Relaxed point defects in FeTeSe (P213)

Each is one defect in a periodic cell, named by the atoms that it adds and removes. Nearby atoms may have rearranged, and its site needn't be the most stable one. Unless it was free, the lattice is the bulk crystal's, which may come from another functional.

One Se vacancy (Fe16Se15Te16, net moment 0.3 μB), relaxed in r2SCAN:
47
Lattice="-6.455 -6.397 6.4484 6.455 -6.397 6.4484 6.455 6.397 6.4484" pbc="T T T"
Se 0.745 -0.694 2.441
Fe -0.098 -3.066 3.133
Fe 3.146 0.022 3.275
Se -2.49 -2.492 3.998
Te 0.787 -2.462 5.634
Se 2.475 0.706 5.721
Fe 3.34 -3.289 6.342
Fe 0.05 -6.308 6.51
Fe -3.18 -3.297 6.477
Fe 6.521 0.071 6.531
Fe 3.23 3.006 6.557
Te -2.459 -7.135 7.228
Se -0.745 -3.912 7.187
Se 5.744 -3.936 7.215
Te 4.014 -0.771 7.231
Se 5.669 2.47 7.18
Se 0.73 -7.109 8.923
Te 2.539 -3.976 8.852
Se 0.745 -0.741 8.899
Se 7.177 -0.74 8.923
Te -3.787 -3.787 9.109
Fe 0.114 -3.195 9.478
Fe -0.11 -9.518 9.625
Fe 6.503 -3.159 9.606
Fe 9.464 0.159 9.642
Fe 3.159 -6.529 9.725
Fe 3.163 -0.137 9.768
Se -2.474 -8.821 10.417
Te 5.686 -5.656 10.44
Te -0.781 -5.61 10.444
Se 4.011 -2.497 10.444
Te 5.657 0.756 10.446
Te 0.712 -2.462 12.044
Se 2.451 -5.688 12.131
Te 7.271 -2.464 12.143
Se 8.929 0.72 12.102
Te 0.802 -8.843 12.175
Se 2.475 0.706 12.158
Fe 3.288 -3.278 12.793
Fe 0.058 -12.714 12.937
Fe 6.517 -6.32 12.953
Se 5.695 -3.925 13.638
Te 10.45 -0.818 13.607
Te 3.989 -7.135 13.694
Te 2.419 -3.863 15.295
Te 8.833 -3.99 15.45
Te 5.605 -5.707 16.879
